Relaxed surfaces of Te4La5Rh (C2/m)

Miller indices refer to the conventional cell with roughly a = 32.1 Å, b = 4.4 Å, c = 9.2 Å, beta = 98.3°. A slab's termination, or an adsorbate's site, needn't be the most stable one. Unless it was free, the lattice is the bulk crystal's, which may come from another functional.

A (11-2) slab (40 La, 8 Rh and 32 Te atoms), relaxed in r2SCAN+rVV10:
80
Lattice="12.8112 0 0 -2.8391 15.9474 0 0 0 25.8031" pbc="T T F"
Te 6.494 0.034 7.72
Te 3.242 3.24 7.829
Te 9.66 3.296 7.811
Te 0.389 12.651 7.901
Te 0.061 0.048 7.97
Te 6.425 6.381 8.045
Te 6.799 12.776 7.971
Te 3.472 9.644 8.148
La 6.472 3.21 8.197
La 0.037 3.592 8.207
La 3.043 6.473 8.229
La 0.086 9.168 8.21
La 10.012 12.161 8.233
La 9.663 0.082 8.299
Rh 0.162 6.492 8.322
La 3.572 12.843 8.319
La 0.468 15.937 8.27
Rh 9.918 9.662 8.391
La 9.842 6.616 8.516
La 6.777 9.546 8.695
La 6.521 0.077 11.068
La 0.188 0.058 11.249
La 3.403 3.213 11.178
La 9.774 3.532 11.176
La -0.016 6.482 11.173
La 9.829 9.446 11.201
La 0.53 12.878 11.213
Te 0.195 3.26 11.341
Te 6.578 3.316 11.279
Te 3.406 6.389 11.322
Rh 9.828 6.468 11.298
La 6.901 12.618 11.337
Te 3.359 0.077 11.375
Te 9.765 0.09 11.418
Rh 6.796 9.632 11.354
Te 0.475 9.689 11.355
Te 3.712 12.823 11.417
Te 10.137 12.78 11.368
La 6.879 6.621 11.495
La 3.866 9.596 11.591
La 9.769 6.56 14.212
La 6.756 9.535 14.308
Te 0.303 0.132 14.428
Te 6.709 0.119 14.385
Te 9.923 3.333 14.386
Te 3.497 3.376 14.435
Te 0.348 6.467 14.448
Rh 6.839 6.524 14.449
La 6.733 3.538 14.466
Rh 3.807 9.688 14.505
Te 10.229 9.767 14.481
Te 7.056 12.84 14.524
Te 0.628 12.896 14.462
La 3.475 0.151 14.554
La 0.294 3.278 14.59
La 3.805 6.71 14.602
La 0.839 9.674 14.63
La 3.86 12.624 14.627
La 10.231 12.943 14.625
La 9.952 0.131 14.735
La 6.858 6.61 17.108
La 3.793 9.54 17.288
Rh 3.717 6.494 17.412
La 6.811 0.127 17.504
La 0.355 0.219 17.533
La 10.062 3.313 17.484
Rh 0.661 9.664 17.481
La 3.623 3.995 17.57
La 0.737 6.988 17.593
La 10.591 9.683 17.574
La 0.786 12.564 17.596
La 7.162 12.946 17.606
Te 10.163 6.512 17.655
Te 3.601 0.161 17.833
Te 6.835 3.38 17.832
Te 7.209 9.775 17.758
Te 0.434 3.505 17.902
Te 3.974 12.86 17.992
Te 10.392 12.916 17.974
Te 9.98 0.175 18.083

A (100) slab (10 La, 2 Rh and 8 Te atoms), relaxed in r2SCAN+rVV10 with the first 4 atoms held:
20
Lattice="4.4198 0 0 0 9.273 0 0 0 28.4514" pbc="T T F"
La 0 0.107 13.941
La 0 5.347 14.133
Rh 2.21 7.337 14.165
Te 2.21 2.774 14.254
Te 2.21 2.36 7.728
Te 2.21 6.988 7.775
La 0 4.696 7.936
La 0 0.024 8.451
Te 0 4.715 10.968
Rh 0 0.139 11.075
La 2.21 2.154 11.118
La 2.21 7.349 11.316
La 2.21 7.475 17.044
Te 0 0.538 17.21
Te 0 5.144 17.311
La 2.21 2.827 17.522
La 0 0.555 20.324
La 0 5.087 20.403
Te 2.21 7.462 20.539
Te 2.21 2.812 20.898

A (11-3) slab (50 La, 10 Rh and 40 Te atoms), relaxed in r2SCAN+rVV10 with the first 38 atoms held:
100
Lattice="16.1981 0 0 2.8484 15.9276 0 0 0 27.835" pbc="T T F"
La 7.627 6.606 11.577
Te 14.212 8.201 11.617
Te 4.397 7.067 11.696
La 17.402 7.618 11.679
La 13.762 5.102 12.237
Te 10.653 5.678 12.165
La 3.809 3.971 12.345
Te 16.884 4.537 12.291
Te 6.917 3.395 12.417
La 16.367 1.456 12.902
Te 13.174 2.007 12.886
Te 3.359 0.873 12.964
La 9.944 2.468 13.005
La 6.625 0.055 13.34
Rh 12.3 15.485 13.37
La 15.035 14.92 13.515
La 5.987 13.653 13.599
Te 18.61 14.286 13.557
Rh 8.722 13.088 13.745
La 11.549 12.59 13.774
La 8.23 10.178 14.109
Te 14.815 11.772 14.15
Te 5 10.639 14.229
La 18.005 11.189 14.212
Te 11.256 9.25 14.697
Te 17.487 8.108 14.823
La 14.365 8.674 14.769
Te 7.52 6.967 14.949
La 4.412 7.543 14.877
La 16.97 5.027 15.435
Te 13.777 5.578 15.418
Te 3.962 4.445 15.497
La 10.547 6.039 15.537
Rh 10.054 3.129 15.902
La 7.228 3.627 15.873
La 12.789 2.564 16.048
La 3.742 1.297 16.132
Te 16.365 1.93 16.09
Te 4.934 9.598 7.729
Te 14.921 10.718 7.66
La 1.786 9.917 8.093
La 11.722 11.075 8.315
Te 17.374 6.964 8.414
La 13.79 7.776 8.54
Rh 11.126 8.395 8.545
La 8.204 8.801 8.491
La 4.934 6.474 8.614
Rh 7.572 5.944 8.819
Te 13.607 4.581 8.891
La 10.333 5.503 8.938
Te 3.824 3.443 8.972
La 7.037 3.064 9.333
La 16.802 3.966 9.292
Te 16.299 0.853 9.524
Te 10.085 2.141 9.526
La 13.201 1.561 9.841
Te 9.205 15.759 9.819
La 3.246 0.424 9.937
Te 15.444 14.378 10.179
Te 5.598 13.242 10.256
La 18.616 13.831 10.528
La 12.243 14.928 10.613
Rh 11.751 11.948 10.828
La 8.848 12.491 10.938
La 5.319 10.118 11.021
La 14.578 11.354 10.957
Te 18.027 10.714 11.059
Rh 8.081 9.572 11.207
La 10.968 9.022 11.316
Rh 6.477 0.675 16.296
La 9.304 0.187 16.364
Te 5.568 14.209 16.729
Te 15.383 15.333 16.673
La 8.801 13.661 16.789
La 18.571 14.764 16.791
La 14.925 12.21 17.189
Te 11.836 12.737 17.24
La 4.978 11.091 17.286
Te 8.071 10.448 17.541
Te 18.062 11.709 17.557
La 17.538 8.594 17.847
La 11.102 9.496 17.798
Te 14.347 9.224 18.148
Rh 10.588 6.777 18.222
La 7.832 7.144 18.168
Te 4.553 8.085 18.213
La 13.534 6.16 18.451
Rh 6.937 4.359 18.6
La 4.475 4.902 18.595
La 9.908 3.766 18.659
Te 16.948 5.584 18.731
La 6.528 1.2 19.021
La 16.289 2.478 19.096
Te 3.315 1.998 19.415
Te 13.142 3.159 19.381
La 12.646 0.163 19.657
La 5.513 14.929 19.733
Te 9.594 0.618 19.763
Te 8.449 14.193 20.029
Te 18.567 15.362 20.086

A (112) slab (40 La, 8 Rh and 32 Te atoms), relaxed in r2SCAN+rVV10 with the first 31 atoms held:
80
Lattice="12.8112 0 0 0.2106 16.1968 0 0 0 27.6895" pbc="T T F"
Te 0.34 5.104 11.558
Rh 6.799 5.183 11.624
La 3.795 5.37 11.85
La 6.789 8.01 12.121
Rh 3.786 8.197 12.347
Te 10.245 8.275 12.413
La 0.821 8.125 12.564
La 3.88 10.931 12.928
Te 7.08 11.272 12.986
Te 0.675 11.357 13.002
La 10.27 11.384 12.993
La 0.65 14.551 13.549
Te 3.873 14.507 13.56
La 7.095 14.463 13.571
Te 10.278 14.507 13.56
La 10.077 1.432 14.127
Te 0.455 1.544 14.134
Te 6.86 1.46 14.118
La 3.655 1.885 14.192
La 6.714 4.692 14.556
Te 10.101 4.541 14.707
Rh 3.749 4.62 14.773
La 0.746 4.806 14.999
La 3.74 7.446 15.27
Rh 0.736 7.633 15.496
Te 7.195 7.712 15.562
La 10.582 7.561 15.713
La 0.831 10.367 16.077
Te 4.03 10.709 16.135
La 7.22 10.821 16.142
Te 10.437 10.793 16.151
Te 0.185 2.726 7.657
Te 6.546 2.816 7.668
La 3.401 2.817 7.982
La 9.748 3.413 7.968
Te 3.351 5.801 8.4
Rh 9.873 5.8 8.648
La 12.775 5.826 8.559
La 6.793 5.955 8.895
La 9.797 8.564 9.237
Te 0.433 8.894 9.188
Rh 6.873 8.867 9.435
La 3.798 8.73 9.636
Te 10.145 11.853 9.631
Te 3.733 11.966 9.648
La 6.951 11.468 9.85
La 0.516 11.942 9.991
Te 0.581 15.082 10.198
Te 6.971 15.037 10.287
La 10.195 14.948 10.532
La 3.768 15.053 10.546
La 0.326 1.971 10.911
Te 9.925 1.974 10.873
Te 3.511 2.1 10.968
La 6.712 2.36 10.952
La 9.743 5.182 11.547
Te 7.202 13.942 16.677
Te 0.801 13.963 16.706
La 10.379 14.007 16.745
La 4.039 13.913 16.797
La 7.018 0.858 17.154
La 0.593 1.445 17.291
Te 3.801 0.897 17.444
Te 10.208 0.994 17.46
La 3.792 4.123 17.508
Rh 0.683 3.961 17.703
Te 7.119 3.905 17.935
La 10.535 4.327 17.92
La 0.766 6.832 18.239
Rh 10.455 6.98 18.441
La 7.534 6.97 18.545
Te 4.182 7.055 18.746
La 10.561 9.781 19.116
La 4.149 10.193 19.155
Te 0.969 9.886 19.498
Te 7.349 10.014 19.459
La 0.882 12.962 19.61
La 7.263 13.094 19.63
Te 10.505 13.07 19.934
Te 4.052 13.32 20.05

A (112) slab (40 La, 8 Rh and 32 Te atoms), relaxed in r2SCAN+rVV10:
80
Lattice="12.8112 0 0 0.2106 16.1968 0 0 0 27.9662" pbc="T T F"
Te 3.528 9.383 8.128
La 12.601 9.416 8.191
Rh 10.268 9.459 8.269
Te 0.422 12.542 8.462
Te 6.851 12.504 8.514
La 6.84 9.256 8.692
La 10.043 12.335 8.851
La 3.636 12.459 8.865
Te 3.669 15.678 8.891
Te 10.047 15.742 9.124
La 0.488 15.606 9.449
La 6.826 15.623 9.469
Te 0.225 2.639 9.561
Te 6.623 2.664 9.609
La 9.832 3.153 9.949
La 3.438 2.498 9.969
Te 3.386 5.602 10.467
Rh 9.978 5.605 10.472
La 12.793 5.664 10.604
La 6.834 5.748 10.982
La 9.878 8.59 11.035
Rh 6.861 8.771 11.17
Te 0.462 8.795 11.253
La 3.85 8.67 11.386
La 6.909 11.778 11.797
La 0.516 11.979 11.775
Te 10.137 11.833 11.924
Te 3.705 11.886 11.902
La 3.707 15.106 12.195
La 10.17 15.045 12.344
Te 0.54 15.049 12.497
Te 6.941 15.087 12.536
La 0.349 1.98 12.861
Te 9.945 2.006 12.966
Te 3.526 2.05 13.012
La 6.717 2.282 12.971
La 9.725 5.196 13.501
Rh 6.799 5.156 13.641
Te 0.339 5.076 13.657
La 3.797 5.255 13.889
La 6.788 8.125 14.077
Rh 3.785 8.223 14.325
Te 10.246 8.304 14.309
La 0.86 8.184 14.465
La 3.868 11.098 14.995
Te 7.059 11.329 14.954
Te 0.64 11.373 15
La 10.235 11.4 15.106
Te 3.855 14.49 15.43
Te 10.255 14.527 15.47
La 0.625 14.531 15.622
La 7.088 14.47 15.771
Te 0.448 1.546 16.042
Te 6.88 1.494 16.064
La 10.069 1.4 16.191
La 3.675 1.602 16.169
La 6.735 4.71 16.58
Te 10.123 4.585 16.714
Rh 3.723 4.609 16.797
La 0.707 4.789 16.931
La 3.751 7.632 16.984
La 10.603 7.716 17.362
Rh 0.606 7.775 17.494
Te 7.199 7.778 17.499
La 0.752 10.227 18.017
La 7.147 10.882 17.997
Te 3.962 10.715 18.357
Te 10.36 10.74 18.406
La 3.969 13.954 18.497
La 10.308 13.971 18.517
Te 0.748 13.834 18.842
La 6.949 0.92 19.102
La 0.542 1.044 19.115
Te 7.126 13.898 19.075
La 3.744 4.124 19.274
Te 10.163 0.837 19.505
Te 3.734 0.876 19.452
Rh 0.317 3.921 19.697
Te 7.057 3.997 19.838
La 10.795 3.963 19.775

A (31-3) slab (50 La, 10 Rh and 40 Te atoms), relaxed in r2SCAN+rVV10 with the first 36 atoms held:
100
Lattice="16.1803 0 0 -6.4736 16.1103 0 0 0 28.0124" pbc="T T F"
Te 5.793 3.886 11.731
Rh 9.005 7.099 12.009
La -3.823 13.513 12.026
La 5.781 0.674 12.179
La 8.93 4.319 12.304
La 11.957 7.184 12.365
Te -3.843 10.38 12.452
Te -0.673 13.581 12.672
Te 8.936 0.727 12.834
Te 12.072 3.983 12.995
Te -0.938 7.184 13.216
La -0.558 10.38 13.302
La 2.469 13.245 13.363
La 12.092 0.78 13.488
La -0.958 4.051 13.642
Rh 2.394 10.465 13.658
Te 5.606 13.678 13.937
Te 15.215 0.909 14.087
La 2.401 7.626 14.08
La 5.376 10.302 14.094
Te 2.171 4.25 14.237
Rh 5.383 7.463 14.516
La 8.735 13.877 14.532
La 2.159 1.037 14.686
La 5.308 4.683 14.811
La 8.335 7.547 14.872
Te 8.715 10.743 14.958
Te -4.295 13.945 15.179
Te 5.314 1.09 15.34
Te 8.45 4.346 15.502
Te 11.62 7.548 15.722
La -4.18 10.744 15.809
La -1.153 13.608 15.87
La 8.47 1.143 15.995
La 11.6 4.414 16.148
Rh -1.228 10.828 16.165
Te 9.788 15.684 7.855
Te 3.234 3.14 7.954
Te 6.427 6.547 8.195
La 9.825 12.538 8.481
La 3.114 0.053 8.555
La 6.867 9.675 8.638
La 6.261 3.466 8.689
Te -3.234 12.871 8.79
Te 6.364 0.208 8.864
Rh 9.628 9.821 8.919
Te 9.466 3.49 9.036
La 9.58 6.912 9.274
La -3.602 9.55 9.331
Rh 12.655 6.839 9.704
La -0.198 13.199 9.665
La 9.416 0.344 9.836
Te -0.254 10.032 9.836
La 12.53 3.938 9.898
Te 2.98 13.222 9.947
La -0.648 6.885 10.142
Te 12.547 0.382 10.228
Te -0.499 3.676 10.335
Te 2.624 6.911 10.706
La 15.68 0.457 10.88
La 2.94 10.085 10.934
La 6.057 12.99 10.873
La 2.637 3.764 11.03
Rh 5.985 10.146 11.141
Te 9.222 13.368 11.449
La 5.986 7.273 11.517
Te 2.64 0.589 11.572
La 9.02 10.031 11.673
Te 2.011 14.024 16.449
La -1.221 7.936 16.476
Te 11.595 1.22 16.558
La 1.796 10.669 16.648
Te -1.454 4.56 16.767
Rh 1.805 7.792 17.031
La 14.725 1.312 17.125
La 4.853 7.845 17.231
La 5.156 14.173 17.154
La 1.709 4.906 17.318
Te 5.173 11.023 17.475
Te 8.281 14.264 17.861
Te 1.623 1.447 17.982
La 8.475 11.039 18.045
Te 4.799 4.711 18.224
La 4.779 1.478 18.319
Te 8.032 7.887 18.333
La -4.748 14.056 18.255
La 7.994 4.721 18.512
Rh 11.276 11.084 18.492
La 11.346 8.374 18.853
La -1.836 11.056 18.912
Te -1.688 14.446 19.142
Te 7.818 1.605 19.268
Rh -1.88 8.129 19.291
Te 11.054 5 19.444
La 10.91 1.728 19.503
La 1.048 8.268 19.519
La 1.521 14.469 19.477
La -2.002 5.696 19.684
Te 1.337 11.394 19.976
Te 4.564 14.827 20.271

A (113) slab (50 La, 10 Rh and 40 Te atoms), relaxed in r2SCAN+rVV10 with the first 35 atoms held:
100
Lattice="16.1981 0 0 -0.7696 16.162 0 0 0 28.0505" pbc="T T F"
La 5.818 0.879 11.871
La 8.534 3.971 11.985
La 1.833 13.619 12.114
La 11.417 7.019 12.202
La 14.994 10.354 12.173
Te 1.986 10.493 12.742
Te 4.942 13.747 12.68
Te 14.992 7.195 12.812
Te 8.844 0.642 12.944
Te 11.8 3.896 12.882
La 2.369 7.371 13.422
La 11.953 0.771 13.51
La 14.99 4.036 13.451
La 5.252 10.419 13.639
La 7.968 13.51 13.753
Te 1.985 4.208 13.975
Rh 5.104 7.426 14.003
Te 15.075 0.912 14.06
Rh 8.079 10.56 14.118
Te 11.198 13.779 14.146
La 5.215 4.477 14.367
La 7.931 7.568 14.481
La 2 1.054 14.61
La 10.814 10.616 14.698
La 14.391 13.951 14.669
Te 5.108 1.182 15.176
Te 1.383 14.091 15.238
Te 14.389 10.792 15.308
Te 8.241 4.24 15.44
Te 11.197 7.494 15.378
La 14.387 7.633 15.947
La 1.766 10.968 15.918
La 11.35 4.368 16.006
La 4.649 14.016 16.135
La 8.135 0.945 16.249
Te 12.444 12.79 7.857
Te -0.273 16.114 7.882
Te 9.281 9.303 7.989
La 15.491 13.06 8.539
La 3.646 0.058 8.579
La 12.283 9.741 8.567
Te 2.538 13.071 8.844
La 6.53 3.094 8.907
Te 15.537 9.799 8.865
Te 12.461 6.528 8.989
La 9.21 6.302 9.066
Rh 6.289 0.219 9.166
Rh 9.209 3.343 9.365
La 9.15 0.483 9.724
La 5.628 13.475 9.656
La 12.162 3.435 9.83
La 15.574 6.742 9.845
La 2.428 10.007 9.758
Te 2.596 6.853 10.032
Te 12.42 0.314 10.242
Te 15.633 3.61 10.225
Te 5.516 10.174 10.178
Te 8.664 13.303 10.419
La 15.612 0.474 10.861
La 2.943 3.789 10.95
La 11.779 13.373 10.923
La 8.57 9.963 11.109
La 5.755 6.921 11.289
Te 2.587 0.61 11.507
Rh 5.647 3.886 11.484
Rh 8.658 6.987 11.648
Te 11.796 10.201 11.631
Te 14.901 13.493 11.558
Te 14.49 4.511 16.517
Te 1.397 7.788 16.48
Rh 4.52 10.998 16.469
Rh 7.526 14.123 16.637
Te 11.375 1.233 16.709
La 7.426 11.08 16.831
La 4.621 8.021 17.011
La 14.598 1.377 17.074
La 1.398 4.62 17.204
La 10.225 14.207 17.209
Te 4.529 4.689 17.708
Te 1.506 1.518 17.903
Te 7.68 7.829 17.948
Te 13.726 14.469 17.934
Te 10.585 11.119 18.079
La 13.798 11.317 18.255
La 0.973 14.55 18.268
La 4.754 1.357 18.39
La 10.778 7.933 18.37
La 7.589 4.572 18.479
Rh 3.927 14.607 18.765
Rh 7.57 1.629 19.027
Te 0.718 11.462 19.131
La 3.964 11.665 19.054
Te 13.854 8.293 19.218
La 6.551 14.854 19.229
Te 10.72 4.815 19.336
La 13.931 5.218 19.452
La 0.905 8.245 19.536
La 9.944 1.661 19.591
Te 3.903 8.665 20.138
Te 0.709 5.182 20.312

A (11-1) slab (30 La, 6 Rh and 24 Te atoms), relaxed in r2SCAN+rVV10 with the first 22 atoms held:
60
Lattice="10.2724 0 0 -2.5899 15.9897 0 0 0 27.2948" pbc="T T F"
La 8.361 3.923 11.518
Te 8.371 0.303 11.798
La 5.79 12.672 12.078
Rh 5.673 9.882 12.234
Te 5.322 3.654 12.541
La 5.684 7.021 12.458
La 5.303 0.419 12.778
Te 2.744 13.179 13.039
Te 2.326 6.773 13.326
La 2.925 9.936 13.372
La 2.295 3.619 13.552
Te 2.284 0.454 13.787
La -0.317 13.279 14.023
La -0.948 6.962 14.203
Te -0.348 10.125 14.248
Te 9.506 3.719 14.536
La 9.537 0.49 14.797
Te 6.928 13.245 15.034
La 6.566 9.877 15.117
Rh 6.577 7.016 15.34
La 6.46 4.226 15.496
Te 6.469 0.606 15.777
Te 7.736 15.444 7.818
La 7.543 12.165 8.19
Te 7.256 3.378 8.43
Rh 7.368 9.835 8.458
La 7.325 6.654 8.832
La 7.457 0.184 8.865
Te 4.529 12.904 8.902
Te 4.146 6.537 9.312
Te 4.285 0.18 9.585
La 4.72 9.727 9.627
La 4.275 3.369 9.673
Te 1.454 9.863 10.179
La 1.629 13.031 10.195
Te 1.137 3.454 10.403
La 1.052 6.677 10.501
La 1.238 0.221 10.726
Te -1.437 12.958 11.03
La 8.505 9.618 11.194
Rh 8.476 6.73 11.32
La 3.841 13.223 16.076
Rh 3.765 10.232 16.2
La 3.743 7.277 16.333
Te 3.416 3.893 16.626
La 3.323 0.626 16.671
La 0.959 10.228 17.066
Te 0.823 13.451 17.215
La 0.28 3.861 17.418
Te 0.538 7.033 17.403
La 7.565 7.184 17.923
La 7.952 13.565 17.899
Te 0.462 0.752 18.016
Te 8.112 10.379 18.237
La 7.717 0.71 18.563
La 4.903 10.38 18.616
Te 7.559 3.976 18.727
Rh 4.804 7.337 19.094
Te 4.972 13.604 19.194
La 4.583 5.075 19.382

A (31-3) slab (50 La, 10 Rh and 40 Te atoms), relaxed in r2SCAN+rVV10 with the first 37 atoms held:
100
Lattice="16.1803 0 0 -6.4736 16.1103 0 0 0 27.9537" pbc="T T F"
Te 15.215 0.909 11.742
La 2.401 7.626 11.735
La 5.376 10.302 11.749
Te 2.171 4.25 11.892
Rh 5.383 7.463 12.171
La 8.735 13.877 12.187
La 2.159 1.037 12.341
La 5.308 4.683 12.466
La 8.335 7.547 12.527
Te 8.715 10.743 12.613
Te -4.295 13.945 12.834
Te 5.314 1.09 12.995
Te 8.45 4.346 13.157
Te 11.62 7.548 13.377
La -4.18 10.744 13.464
La -1.153 13.608 13.525
La 8.47 1.143 13.65
La 11.6 4.414 13.803
Rh -1.228 10.828 13.82
Te 1.984 14.041 14.098
Te 11.593 1.272 14.249
La -1.221 7.989 14.242
La 1.754 10.665 14.255
Te -1.451 4.613 14.399
Rh 1.761 7.826 14.677
La 5.113 14.24 14.694
La 14.717 1.401 14.847
La 1.686 5.046 14.973
La 4.713 7.911 15.033
Te 5.093 11.107 15.12
Te 8.264 14.308 15.34
Te 1.692 1.454 15.502
Te 4.828 4.71 15.664
Te 7.998 7.911 15.884
La 8.379 11.107 15.971
La -4.775 13.972 16.032
La 4.848 1.507 16.157
Te 3.024 13.038 7.772
Te 12.686 0.061 8.035
Te -0.373 3.515 8.126
Te 2.823 6.887 8.389
La 6.076 13 8.533
La 15.7 0.425 8.708
La 3.224 10.042 8.694
La 2.649 3.819 8.849
Te 9.291 13.25 8.913
Te 2.767 0.56 9.031
Rh 6.069 10.122 9.067
Te 5.854 3.827 9.203
La 5.983 7.232 9.41
La 8.883 9.975 9.48
La -3.86 13.55 9.817
Rh 9.026 7.157 9.878
La 5.818 0.688 9.994
Te -3.916 10.391 10.002
La 8.915 4.32 10.053
Te -0.701 13.576 10.17
La 11.894 7.244 10.3
Te 8.935 0.778 10.41
Te 12.062 4.034 10.508
Te -1.003 7.256 10.876
La 2.429 13.279 10.9
La 12.072 0.808 11.04
La -0.704 10.421 11.081
La -0.982 4.104 11.2
Rh 2.357 10.477 11.317
Te 5.589 13.69 11.585
Rh 11.389 11.171 16.287
La 7.959 4.722 16.38
La 11.347 8.292 16.634
Te -1.621 14.39 16.582
Te 7.972 1.56 16.695
La -1.798 11.031 16.808
Te 11.106 4.908 16.927
Rh -1.807 8.156 17.194
La 1.534 14.537 17.22
La 11.09 1.655 17.321
La 1.24 8.211 17.398
La -1.908 5.277 17.481
Te 1.56 11.407 17.673
Te 14.193 1.812 18.145
Te 4.628 14.607 18.061
La 4.86 11.388 18.197
Te 1.181 5.074 18.386
La 7.801 14.43 18.403
La 1.194 1.84 18.492
Te 4.42 8.229 18.496
Rh 7.685 11.435 18.638
La 4.377 5.041 18.689
La 7.742 8.733 19.006
La 10.761 11.408 19.037
Te -5.295 14.806 19.261
Te 4.227 1.947 19.481
Rh 10.69 8.488 19.453
La 7.334 2.132 19.609
Te 7.427 5.337 19.631
La -2.17 14.834 19.57
La -2.586 8.637 19.676
La 10.562 6.035 19.838
Te -2.223 11.789 20.158
